Relaxed structures from a DFT study of one Cr atom on free-standing monolayer 1H-WSe2 with O in place of one Se of the upper face

They can include metastable forms and reference structures, such as a clean host or a free molecule. Learned potentials proposed many of the starting structures, and made any amorphous part.

A slab (CrOSe53W27, net moment 4 μB), relaxed in r2SCAN+rVV10:
82
Lattice="14.8463 8.5715 0 -14.8463 8.5715 0 0 0 17" pbc="T T F"
Se 0.004 0.007 6.115
Se 1.655 2.85 6.312
Se -4.962 2.866 6.335
Se -1.667 2.851 6.301
Se 4.952 2.865 6.337
Se -3.309 5.713 6.345
Se -0.007 5.715 6.333
Se 3.297 5.711 6.346
Se 6.593 5.72 6.347
Se 9.889 5.715 6.323
Se -11.555 8.589 6.312
Se -8.257 8.58 6.347
Se 8.244 8.58 6.342
Se 11.54 8.59 6.292
Se -6.6 11.43 6.348
Se -3.299 11.43 6.343
Se -0.004 11.422 6.336
Se 3.288 11.431 6.345
Se -1.643 14.28 6.293
Se 1.631 14.283 6.302
Se 4.941 14.289 6.334
Se -6.608 5.721 6.353
Se -4.955 8.573 6.356
Se -1.657 8.57 6.351
Se 1.645 8.569 6.352
Se 4.942 8.575 6.355
Se 6.588 11.432 6.351
W 1.554 0.902 7.911
W 13.278 9.467 7.895
W -0.013 15.346 7.896
W -6.605 3.812 8.013
W -3.301 3.792 7.994
W -0.008 3.787 7.976
W 3.292 3.793 7.995
W 6.597 3.815 8.011
W -8.267 6.674 8.011
W -4.953 6.665 8.018
W -1.655 6.657 8.01
W 1.641 6.655 8.01
W 4.942 6.666 8.016
W 8.254 6.674 8.003
W 11.562 6.681 7.96
W -9.921 9.535 7.996
W -6.607 9.528 8.017
W -3.302 9.531 8.017
W -0.007 9.526 8.013
W 3.29 9.53 8.018
W 6.597 9.527 8.016
W 9.913 9.532 7.991
W -4.945 12.393 8.004
W -1.64 12.4 7.992
W 1.629 12.397 7.995
W 4.932 12.391 8.01
W 3.27 15.252 7.977
O 14.82 8.564 8.989
Se -1.617 2.762 9.629
Se 11.635 8.579 9.621
Se -1.605 14.368 9.621
Se 1.578 14.37 9.63
Se 1.596 2.792 9.66
Se 4.936 2.856 9.673
Se -6.614 5.719 9.678
Se -3.297 5.69 9.674
Se -0.009 5.682 9.664
Se 3.286 5.694 9.674
Se 6.604 5.721 9.675
Se 9.927 5.738 9.654
Se -11.637 8.567 9.661
Se -8.278 8.58 9.675
Se -4.954 8.575 9.683
Se -1.654 8.567 9.678
Se 1.641 8.565 9.678
Se 4.944 8.575 9.682
Se 8.271 8.578 9.669
Se -6.595 11.44 9.676
Se -0.007 11.447 9.669
Se 6.586 11.436 9.678
Se 9.904 11.422 9.669
Se -3.288 11.454 9.67
Se 3.274 11.451 9.674
Se 4.911 14.303 9.664
Cr 0.83 0.489 10.885

A slab (CrOSe53W27, net moment 2 μB), relaxed in r2SCAN+rVV10:
82
Lattice="14.8463 8.5715 0 -14.8463 8.5715 0 0 0 17" pbc="T T F"
Se -0.01 0.017 6.115
Se -4.957 2.874 6.336
Se -1.661 2.859 6.311
Se 1.661 2.86 6.302
Se 4.957 2.875 6.335
Se -9.894 5.724 6.323
Se -6.599 5.729 6.347
Se -3.302 5.72 6.346
Se 0.001 5.724 6.333
Se 3.303 5.722 6.345
Se 9.9 5.726 6.333
Se -11.546 8.598 6.292
Se -8.25 8.588 6.342
Se 1.651 8.579 6.35
Se 8.252 8.589 6.346
Se 11.55 8.598 6.311
Se -6.594 11.441 6.35
Se -3.294 11.439 6.345
Se -0.002 11.431 6.335
Se 3.294 11.439 6.342
Se 6.595 11.439 6.347
Se -1.636 14.292 6.302
Se 1.637 14.289 6.292
Se 6.602 5.73 6.352
Se -4.948 8.583 6.354
Se -1.651 8.578 6.352
Se 4.949 8.582 6.354
W -1.56 0.912 7.911
W 1.562 0.904 7.896
W 0.008 15.356 7.896
W -6.602 3.824 8.011
W -3.298 3.802 7.996
W 0.002 3.795 7.976
W 3.296 3.802 7.994
W 6.599 3.821 8.012
W -11.567 6.69 7.959
W -8.26 6.682 8.003
W -4.948 6.675 8.016
W -1.647 6.664 8.01
W 1.649 6.666 8.009
W 4.947 6.674 8.017
W 8.262 6.683 8.01
W 11.57 6.689 7.976
W -9.919 9.541 7.992
W -6.603 9.536 8.015
W -3.296 9.539 8.017
W 0.001 9.535 8.012
W 3.297 9.539 8.015
W 6.602 9.537 8.016
W 9.914 9.544 7.996
W -4.938 12.399 8.009
W -1.634 12.406 7.994
W 1.634 12.408 7.992
W 4.94 12.401 8.003
O -14.826 8.572 8.99
Se 1.612 2.772 9.629
Se -11.64 8.587 9.621
Se -1.584 14.38 9.629
Se 1.6 14.376 9.621
Se -1.601 2.8 9.661
Se -4.942 2.865 9.673
Se 4.936 2.86 9.669
Se -9.932 5.746 9.654
Se -6.61 5.73 9.675
Se -3.292 5.703 9.674
Se 0.003 5.691 9.663
Se 3.291 5.7 9.673
Se 6.608 5.728 9.677
Se 9.929 5.74 9.663
Se -8.276 8.587 9.669
Se -4.95 8.584 9.682
Se -1.646 8.574 9.677
Se 1.649 8.575 9.677
Se 4.948 8.584 9.682
Se 8.272 8.588 9.674
Se 11.63 8.576 9.66
Se -6.592 11.445 9.677
Se 6.589 11.448 9.675
Se -3.28 11.46 9.673
Se 0.001 11.455 9.669
Se 3.282 11.463 9.669
Cr -0.833 0.494 10.885
